Relaxed structures from a DFT study of randomly placed Al vacancies in ScAl (Pm-3m); 6.1 per 100 lattice sites, or 12% of the Al sites

They can include metastable forms, forms that only their symmetry keeps from distorting, and reference structures, such as a clean host or a free molecule. Many lattices were held, and may come from another functional. Learned potentials proposed many of the starting structures, and made any amorphous part.

A periodic cell (93 Al and 106 Sc atoms), relaxed in PBEsol with the lattice free:
199
Lattice="-0.0025 -13.2553 6.7059 3.3207 -6.6209 -13.3996 16.6679 3.3208 3.3607" pbc="T T T"
Sc 4.927 -8.334 -11.78
Sc 11.65 -4.983 -11.69
Al 6.657 -9.909 -10.075
Al 3.358 -6.628 -10.09
Al 6.666 -6.56 -10.083
Al 3.387 -9.88 -10.032
Al 13.364 -6.608 -10.022
Al 9.848 -6.482 -9.987
Sc 18.345 -4.958 -8.471
Sc 4.96 -14.993 -8.355
Sc 4.995 -11.552 -8.378
Sc 8.314 -11.56 -8.364
Sc 11.596 -8.272 -8.382
Sc 4.983 -4.982 -8.35
Sc 11.692 -4.955 -8.389
Sc 15.057 -4.849 -8.429
Sc 11.654 -11.59 -8.345
Sc 14.953 -8.286 -8.309
Sc 5.107 -8.167 -8.273
Sc 8.253 -8.193 -8.281
Sc 8.129 -4.976 -8.123
Al 3.262 -16.593 -6.679
Al 3.335 -13.284 -6.727
Al 6.665 -13.256 -6.748
Al 9.981 -13.291 -6.731
Al 13.264 -9.951 -6.651
Al 3.36 -9.897 -6.676
Al 16.719 -9.906 -6.726
Al 3.306 -6.582 -6.68
Al 13.3 -6.558 -6.708
Al 16.667 -6.59 -6.729
Al 10.025 -6.525 -6.678
Al 3.277 -3.372 -6.689
Al 16.688 -3.353 -6.685
Al 10.032 -3.297 -6.738
Al 13.263 -3.234 -6.708
Al 13.271 -13.336 -6.634
Al 6.701 -9.966 -6.625
Al 9.945 -9.932 -6.627
Sc 8.23 -18.162 -5.194
Sc 5.146 -4.975 -5.163
Sc 5.038 -18.16 -5.087
Sc 5.083 -14.992 -5.116
Sc 18.406 -11.665 -5.12
Sc 14.995 -11.581 -5.062
Sc 5.089 -8.166 -5.092
Sc 8.232 -8.109 -5.113
Sc 18.329 -1.656 -5.055
Sc 15.003 -1.646 -5.058
Sc 8.307 -14.893 -5.017
Sc 4.979 -11.612 -5.028
Sc 14.989 -8.262 -5.016
Sc 18.328 -8.263 -5.007
Sc 11.674 -8.249 -5.044
Sc 1.631 -4.984 -4.989
Sc 14.954 -4.97 -5.029
Sc 18.354 -4.972 -5.017
Sc 15.093 -14.995 -4.943
Sc 11.516 -14.844 -4.892
Sc 8.386 -11.714 -4.934
Sc 11.571 -11.672 -4.945
Sc 8.418 -4.88 -4.91
Sc 11.609 -4.856 -4.902
Sc 11.548 -1.639 -4.907
Al 3.298 -16.552 -3.351
Al 13.3 -16.512 -3.351
Al 13.361 -13.273 -3.368
Al 16.686 -13.199 -3.362
Al 13.307 -9.953 -3.37
Al 16.687 -9.962 -3.372
Al 3.361 -9.863 -3.39
Al 6.669 -9.922 -3.38
Al 9.946 -9.873 -3.431
Al 3.37 -6.598 -3.388
Al 3.356 -3.366 -3.391
Al 16.655 -3.321 -3.367
Al 9.852 -16.682 -3.281
Al 6.705 -16.634 -3.334
Al 3.416 -13.322 -3.296
Al 6.551 -13.268 -3.291
Al 10.017 -6.642 -3.337
Al 13.286 -6.607 -3.307
Al 16.657 -6.611 -3.341
Al 6.65 -6.541 -3.269
Al 6.587 -3.376 -3.264
Al 13.349 -3.241 -3.329
Sc 11.565 -14.811 -1.757
Sc 8.407 -11.674 -1.785
Sc 11.576 -11.637 -1.761
Sc 8.425 -1.627 -1.806
Sc 18.227 -15.002 -1.736
Sc 8.295 -14.906 -1.674
Sc 15.069 -14.949 -1.712
Sc 14.975 -11.593 -1.654
Sc 8.356 -8.284 -1.684
Sc 14.989 -8.287 -1.654
Sc 14.987 -4.968 -1.663
Sc 18.3 -4.951 -1.664
Sc 8.448 -4.864 -1.714
Sc 11.583 -4.847 -1.708
Sc 4.97 -1.66 -1.667
Sc 11.603 -1.648 -1.711
Sc 5.073 -15.064 -1.574
Sc 1.705 -11.581 -1.595
Sc 18.34 -11.561 -1.646
Sc 4.904 -11.47 -1.61
Sc 4.967 -8.274 -1.603
Sc 11.655 -8.308 -1.647
Sc 18.351 -8.277 -1.648
Sc 1.798 -8.247 -1.62
Sc 1.67 -4.99 -1.568
Sc 1.611 -1.8 -1.628
Sc 15.027 -1.667 -1.642
Sc 4.88 -5.076 -1.549
Al 3.284 -0.004 -0.081
Al 6.701 0 -0.063
Al 3.413 -13.257 0.029
Al 9.945 -13.259 0.027
Al 13.3 -13.265 0.019
Al 6.646 -13.186 -0.006
Al 16.687 -13.222 0.012
Al 6.759 -9.982 -0.021
Al 13.273 -10.01 0.037
Al 16.683 -9.916 0.025
Al 6.743 -6.624 -0.025
Al 9.97 -6.623 0.025
Al 13.301 -6.623 -0.012
Al 3.357 -3.292 0.041
Al 6.686 -3.3 -0.034
Al 9.96 -3.22 0.048
Al 13.333 -3.249 -0.001
Al 9.957 -0.02 0.039
Al 13.362 0.042 -0.034
Al 16.658 0.028 0.005
Al 9.969 -9.999 0.052
Al 16.681 -6.61 0.07
Al 16.668 -3.323 0.086
Sc 5.056 -15.027 1.594
Sc 8.236 -14.996 1.62
Sc 1.629 -14.85 1.61
Sc 1.648 -11.564 1.591
Sc 5.031 -8.291 1.649
Sc 4.924 -5.062 1.603
Sc 1.687 -4.999 1.569
Sc 14.915 -4.956 1.647
Sc 5.007 -11.476 1.685
Sc 1.673 -8.303 1.681
Sc 11.672 -8.266 1.668
Sc 8.315 -4.95 1.704
Sc 11.665 -4.943 1.689
Sc 5.019 -1.614 1.687
Sc 11.698 -1.646 1.689
Sc 11.73 1.721 1.728
Sc 11.606 -11.702 1.768
Sc 8.333 -11.646 1.82
Sc 15.053 -11.532 1.753
Sc 18.266 -11.491 1.774
Sc 15.043 -8.372 1.757
Sc 8.257 -8.346 1.769
Sc 8.269 -1.621 1.751
Sc 15.087 -1.553 1.765
Sc 14.978 1.663 1.781
Al 3.321 -13.269 3.339
Al 6.576 -13.294 3.332
Al 16.675 -13.278 3.349
Al 3.323 -9.909 3.322
Al 10.027 -9.929 3.345
Al 16.654 -6.546 3.29
Al 13.365 -13.281 3.388
Al 13.289 -9.949 3.411
Al 3.319 -6.665 3.386
Al 0.053 -6.616 3.35
Al 6.606 -6.612 3.367
Al 9.988 -6.631 3.352
Al 13.343 -6.639 3.401
Al 16.629 -3.386 3.351
Al 6.577 -3.325 3.363
Al 9.994 -3.294 3.367
Al 13.388 -3.294 3.434
Al 13.302 -0.024 3.407
Sc 8.334 -11.615 4.919
Sc 15.094 -11.52 4.947
Sc 8.263 -8.346 4.938
Sc 11.544 -11.713 4.989
Sc 1.688 -11.486 5.005
Sc 5.021 -11.515 5.017
Sc 4.996 -8.386 5.044
Sc 15.134 -8.292 5.026
Sc 11.647 -4.964 5.047
Sc 15.132 -1.552 4.997
Sc 11.636 -8.283 5.063
Sc 15.066 -5.042 5.139
Al 13.346 -10.001 6.634
Al 0.059 -13.209 6.657
Al 6.742 -9.943 6.708
Al 9.944 -9.908 6.748
Al 13.328 -6.676 6.681
Al 16.737 -9.962 6.763
Sc 14.984 -8.299 8.337

A periodic cell (93 Al and 106 Sc atoms), relaxed in PBEsol with the lattice free:
199
Lattice="-3.3229 6.7208 -13.2629 3.3215 -13.4536 -6.6371 -16.6173 -3.3649 -0.0017" pbc="T T T"
Sc -4.972 -8.431 -18.289
Sc -5.072 -5.004 -18.278
Sc -15.018 -8.478 -18.176
Sc -11.546 -8.509 -18.165
Sc -1.521 -5.149 -18.193
Sc -8.221 -4.889 -18.212
Sc -8.433 -8.564 -18.13
Al -3.288 -3.425 -16.652
Al -13.266 -10.174 -16.637
Al -6.694 -6.773 -16.648
Al -9.965 -6.696 -16.565
Al -3.378 -6.696 -16.608
Al -9.994 -3.368 -16.581
Al -13.307 -6.801 -16.533
Al -16.53 -6.736 -16.525
Al -16.635 -3.38 -16.547
Sc -5.106 -4.943 -15.085
Sc -5.076 -1.774 -15.059
Sc -8.291 -1.688 -15.061
Sc -8.338 -8.483 -14.97
Sc -1.632 -8.363 -14.997
Sc -1.562 -5.14 -15.035
Sc -11.703 -4.966 -14.966
Sc -14.875 -4.949 -14.988
Sc -8.225 -4.95 -15.003
Sc -18.205 -1.612 -14.997
Sc -14.938 -1.636 -14.956
Sc -8.352 1.626 -14.979
Sc -14.996 -11.754 -14.907
Sc -11.656 -11.699 -14.884
Sc -14.931 -8.608 -14.918
Sc -11.569 -8.543 -14.926
Sc -5.008 -8.449 -14.918
Sc -11.694 -1.687 -14.939
Sc -1.682 -1.714 -14.915
Sc -11.62 1.481 -14.882
Sc -4.98 1.689 -14.924
Al -16.557 -6.776 -13.35
Al -13.311 -6.785 -13.385
Al -9.964 -6.689 -13.37
Al -6.647 -6.681 -13.365
Al -3.369 -6.644 -13.376
Al -3.344 -3.441 -13.372
Al -3.334 -0.015 -13.359
Al -13.235 3.388 -13.433
Al -10.088 3.437 -13.389
Al -16.609 -3.354 -13.283
Al -9.956 -3.339 -13.276
Al -6.663 -3.339 -13.277
Al -9.919 -0.094 -13.277
Al -6.648 -0.057 -13.31
Al -16.608 3.36 -13.282
Al -6.655 3.417 -13.333
Al -3.285 3.381 -13.272
Al -9.871 -10.164 -13.181
Al -6.657 -10.217 -13.188
Al -3.36 -10.152 -13.213
Al -0.065 -10.099 -13.204
Al -0.043 -6.742 -13.232
Al -13.312 -3.341 -13.245
Al -16.68 0.022 -13.173
Sc -14.871 -11.711 -11.688
Sc -14.88 -8.502 -11.665
Sc -11.697 -8.48 -11.706
Sc -4.938 -1.684 -11.655
Sc -14.905 -1.597 -11.7
Sc -11.707 -1.587 -11.684
Sc -11.693 1.651 -11.662
Sc -8.312 1.694 -11.682
Sc -11.603 -11.803 -11.602
Sc -5.007 -8.356 -11.647
Sc -1.743 -8.371 -11.61
Sc -8.272 -8.333 -11.634
Sc -14.959 -5.096 -11.636
Sc -11.639 -5.087 -11.646
Sc -8.295 -5.077 -11.602
Sc -4.978 -5.054 -11.613
Sc -1.698 -5.013 -11.595
Sc -8.29 -1.699 -11.574
Sc -1.67 -1.72 -11.626
Sc -1.715 1.611 -11.586
Sc -14.795 1.676 -11.639
Sc -5.001 1.679 -11.639
Sc -4.906 5.128 -11.567
Sc -8.297 -11.921 -11.458
Sc -18.385 1.746 -11.527
Sc -5.045 -11.961 -11.421
Al -13.299 -13.431 -9.959
Al -9.913 -10.073 -9.992
Al -6.627 -10.061 -9.969
Al -3.393 -10.072 -9.983
Al -0.051 -10.077 -9.99
Al -16.577 -6.758 -9.96
Al -13.304 -6.775 -9.963
Al -9.982 -6.724 -9.951
Al -16.565 -3.355 -10.012
Al -13.299 -3.35 -10.021
Al -9.999 -3.366 -10.017
Al -6.615 -3.359 -9.966
Al -16.604 0.025 -9.977
Al -9.952 3.338 -10.011
Al -6.627 3.373 -9.98
Al -13.254 -10.141 -9.904
Al -0.048 -6.769 -9.939
Al -6.574 -6.725 -9.853
Al -3.371 -3.336 -9.889
Al -3.385 -0.066 -9.891
Al -13.323 -0.003 -9.906
Al -9.964 -0.009 -9.946
Al -6.636 -0.031 -9.947
Al -3.328 3.349 -9.934
Al -3.383 -6.711 -9.836
Sc -11.507 -15.029 -8.364
Sc -11.452 -11.881 -8.39
Sc -11.695 1.781 -8.436
Sc -8.25 -11.847 -8.336
Sc -1.824 -11.77 -8.259
Sc 1.666 -11.763 -8.31
Sc -14.98 -8.451 -8.276
Sc -11.611 -8.411 -8.305
Sc -8.31 -8.392 -8.302
Sc 1.629 -8.426 -8.284
Sc -14.928 -5.03 -8.286
Sc -11.648 -5.043 -8.325
Sc -1.667 -5.022 -8.267
Sc -14.947 -1.714 -8.296
Sc -11.598 -1.723 -8.304
Sc -1.616 -1.652 -8.27
Sc -1.654 1.643 -8.269
Sc -8.307 1.69 -8.34
Sc -4.993 1.686 -8.279
Sc -4.981 -11.676 -8.195
Sc -1.728 -8.514 -8.168
Sc -8.28 -4.947 -8.236
Sc -5.066 -4.932 -8.164
Sc -8.291 -1.792 -8.223
Sc -5.093 -1.754 -8.179
Sc -4.906 -8.513 -8.136
Al -13.226 -10.147 -6.678
Al -9.941 -10.079 -6.656
Al -13.266 -6.767 -6.658
Al -13.208 0.031 -6.68
Al -10.003 0.074 -6.699
Al -13.212 -13.432 -6.648
Al -0.01 -13.402 -6.634
Al 0.023 -10.179 -6.575
Al -6.739 -10.107 -6.557
Al -6.659 -6.752 -6.645
Al -0.032 -6.75 -6.57
Al -9.974 -6.704 -6.607
Al -3.341 -6.683 -6.574
Al -13.259 -3.339 -6.564
Al -3.343 -3.3 -6.556
Al 0.048 -3.341 -6.602
Al -16.581 -0.022 -6.641
Al -6.724 0.037 -6.646
Al -3.392 -0.028 -6.592
Al -9.922 -13.49 -6.537
Al -3.475 -13.514 -6.535
Al -6.634 -13.386 -6.497
Al -10.055 -3.44 -6.544
Al -16.501 -3.339 -6.523
Sc -8.344 -1.735 -5.051
Sc -1.773 -8.534 -4.991
Sc 1.694 -8.428 -4.991
Sc -8.204 -5.014 -5.012
Sc -5.099 -4.982 -4.963
Sc -1.633 -4.997 -4.98
Sc -1.643 -1.63 -4.956
Sc -1.665 1.684 -4.977
Sc -11.552 -11.698 -4.918
Sc -8.432 -11.698 -4.863
Sc -11.635 -8.46 -4.894
Sc -14.855 -8.353 -4.931
Sc -8.33 -8.399 -4.874
Sc -5.027 -8.358 -4.932
Sc -11.748 -5.151 -4.902
Sc -14.855 -5.123 -4.899
Sc -5.166 -1.677 -4.94
Sc -11.555 -1.599 -4.89
Sc -14.784 -1.547 -4.877
Sc -5.089 1.575 -4.861
Al -9.964 -6.677 -3.381
Al -3.307 -6.673 -3.405
Al -0.01 -6.746 -3.358
Al -13.204 -3.357 -3.272
Al -9.966 -3.423 -3.262
Al -0.001 -3.35 -3.323
Al -16.519 -3.323 -3.329
Al -3.359 -3.307 -3.308
Al -3.356 0.006 -3.308
Al -6.776 -3.347 -3.184
Sc -8.418 -1.403 -1.854
Sc -14.859 -5.119 -1.75
Sc -11.619 -1.554 -1.707
Sc -1.636 -1.646 -1.654
Sc -5.074 -1.538 -1.718
Sc -11.651 -5.179 -1.603
Al -16.505 -3.348 -0.099

A periodic cell (93 Al and 106 Sc atoms), relaxed in PBEsol with the lattice free:
199
Lattice="0.0103 -6.6173 13.4718 -9.9419 9.9039 6.717 -13.2692 -9.9094 -3.37" pbc="T T T"
Sc -11.479 -8.305 -1.697
Al -13.256 -9.975 -0.151
Al -13.258 -6.61 -0.128
Al -16.683 -6.638 0.01
Al -9.746 -6.544 0.035
Al -9.781 -3.395 -0.005
Al -6.711 -3.291 -0.003
Al -0.082 -0.12 0.163
Sc -15.001 -8.411 1.469
Sc -11.591 -8.239 1.607
Sc -14.928 -4.981 1.63
Sc -14.883 -1.693 1.621
Sc -11.601 -1.724 1.635
Sc -4.982 1.583 1.637
Sc -1.847 1.638 1.629
Sc -11.577 -4.98 1.672
Sc -18.231 -4.934 1.665
Sc -8.276 -1.623 1.7
Sc -4.915 -4.814 1.764
Sc -5.134 -1.631 1.791
Sc -8.15 -4.829 1.908
Sc -1.976 -1.623 1.935
Al -16.623 -6.753 3.209
Al -16.471 0.034 3.239
Al -13.305 -9.867 3.303
Al -13.328 -6.685 3.26
Al -19.886 -3.325 3.321
Al -16.591 -3.288 3.299
Al -13.303 0.038 3.319
Al -9.993 -9.848 3.425
Al -9.899 -6.629 3.388
Al -6.493 -6.626 3.38
Al -13.284 -3.344 3.357
Al -10.001 -0.054 3.365
Al -6.55 3.315 3.374
Al -9.934 -3.264 3.462
Sc -8.026 -1.629 4.818
Sc -5 1.371 4.822
Sc -21.331 -1.562 4.927
Sc -18.24 -1.57 4.926
Sc -8.26 1.625 4.926
Sc -18.202 1.668 4.882
Sc -15.023 1.816 4.91
Sc -11.691 -8.25 5.042
Sc -18.222 -5 4.986
Sc -14.969 -5.03 4.984
Sc -11.613 -4.995 5.018
Sc -4.971 -4.895 5.01
Sc -14.942 -1.66 5.009
Sc -1.687 -1.66 5.041
Sc -11.599 1.671 5.022
Sc -14.879 -11.553 5.09
Sc -11.669 -11.559 5.062
Sc -14.931 -8.246 5.074
Sc -8.166 -8.154 5.129
Sc -8.132 -4.961 5.056
Sc -4.819 -1.746 5.11
Sc -11.669 -1.643 5.054
Sc -8.358 4.964 5.064
Sc -14.922 4.91 5.161
Sc -11.587 4.991 5.188
Al -9.85 -3.241 6.598
Al -9.847 -0.058 6.617
Al -13.346 0.066 6.63
Al -6.557 3.213 6.601
Al -9.952 -9.821 6.677
Al -9.974 -6.646 6.705
Al -19.821 -3.291 6.689
Al -16.627 -3.304 6.65
Al -13.313 -3.347 6.661
Al -6.606 -3.231 6.737
Al -19.743 0.024 6.723
Al -16.609 0.037 6.653
Al -6.587 -0.03 6.692
Al -3.3 0.027 6.74
Al -13.315 6.813 6.689
Al -16.554 -9.912 6.805
Al -13.29 -9.918 6.843
Al -16.601 -6.583 6.779
Al -13.245 -6.599 6.794
Al -3.225 -3.392 6.85
Al -13.265 3.244 6.801
Al -16.679 3.329 6.795
Al -9.974 3.257 6.789
Al -13.19 -13.202 6.888
Al -10.013 6.776 6.893
Sc -4.961 -8.379 8.336
Sc -5.066 -5.085 8.27
Sc -8.23 -5.048 8.257
Sc -14.945 -1.654 8.324
Sc -8.443 -11.496 8.415
Sc -14.896 -8.223 8.439
Sc -8.212 -8.247 8.425
Sc -14.944 -4.912 8.44
Sc -11.61 -4.879 8.379
Sc -21.532 -1.632 8.389
Sc -11.61 -1.65 8.353
Sc -8.282 -1.648 8.421
Sc -11.597 1.538 8.402
Sc -14.942 1.587 8.397
Sc -8.223 1.654 8.4
Sc -4.955 1.658 8.436
Sc -8.269 4.908 8.393
Sc -15.041 -11.711 8.52
Sc -11.543 -11.439 8.485
Sc -11.501 -8.319 8.535
Sc -18.237 -8.231 8.452
Sc -18.18 -4.877 8.504
Sc -18.186 -1.673 8.485
Sc -4.942 -1.626 8.47
Sc -18.16 1.567 8.531
Sc -11.713 5.048 8.466
Sc -1.522 -5.064 8.635
Al -9.9 6.754 9.934
Al -10.007 -13.244 10.021
Al -9.866 -3.389 10.033
Al -3.349 -3.399 10.046
Al -13.307 -9.962 10.119
Al -16.567 -9.885 10.09
Al -19.939 -6.553 10.1
Al -13.21 -6.569 10.133
Al -6.596 -6.555 10.122
Al -3.425 -6.615 10.124
Al -9.955 -6.499 10.103
Al -20.024 -3.384 10.115
Al -6.597 -3.391 10.061
Al -13.329 -3.207 10.12
Al -13.355 -0.096 10.144
Al -9.885 0.023 10.089
Al -13.267 3.23 10.089
Al -10.036 3.239 10.085
Al -13.2 -13.25 10.154
Al -16.521 -6.575 10.157
Al -6.597 -0.002 10.151
Al -6.571 3.332 10.151
Al -16.392 -3.143 10.288
Al -16.395 -0.155 10.308
Sc -5.157 -8.501 11.53
Sc -8.177 -11.614 11.606
Sc -8.348 -8.381 11.609
Sc -11.684 5.109 11.573
Sc -15.028 -11.669 11.71
Sc -11.457 -11.494 11.731
Sc -11.505 -8.346 11.712
Sc -18.377 -1.693 11.729
Sc -11.445 -1.695 11.685
Sc -8.331 4.97 11.695
Sc -14.906 -8.257 11.792
Sc -18.247 -8.238 11.77
Sc -8.284 -4.96 11.804
Sc -18.212 -4.92 11.771
Sc -8.233 -1.682 11.766
Sc -8.295 1.662 11.806
Sc -21.668 -5.04 11.856
Sc -1.653 -4.981 11.854
Sc -14.833 -4.9 11.896
Sc -4.88 -4.858 11.905
Sc -11.673 -4.808 11.875
Sc -4.931 -1.73 11.861
Sc -11.687 1.457 11.86
Sc -14.886 1.686 11.935
Sc -14.521 -1.644 12.23
Al -6.602 -6.73 13.35
Al -13.26 -10.006 13.368
Al -3.455 -6.843 13.368
Al -13.211 -6.642 13.443
Al -9.928 -6.626 13.431
Al -16.613 -3.167 13.447
Al -16.626 -0.138 13.402
Al -13.14 3.394 13.426
Al -10.061 3.357 13.372
Al -9.989 6.533 13.449
Al -16.632 -9.889 13.458
Al -19.866 -6.557 13.468
Al -16.554 -6.601 13.506
Al -20.004 -3.384 13.52
Al -6.666 -3.367 13.514
Al -9.899 -0.071 13.529
Al -6.644 0.024 13.506
Al -9.863 -3.302 13.573
Sc -11.915 -1.675 14.795
Sc -4.888 -1.743 15.027
Sc -11.641 -4.932 15.08
Sc -14.833 -4.757 15.065
Sc -11.645 1.636 15.117
Sc -18.339 -8.158 15.22
Sc -21.599 -5.184 15.19
Sc -18.154 -4.892 15.203
Sc -8.208 -1.659 15.186
Sc -8.405 1.736 15.238
Sc -8.178 -5.104 15.269
Sc -15.262 -1.632 15.524
Al -10.043 -3.206 16.713
Al -10.064 -0.152 16.691
Al -13.185 -3.175 16.831
Al -13.193 -0.123 16.827
Al -6.565 -0.009 16.806
Sc -11.471 1.723 18.347
Sc -8.312 1.627 18.46
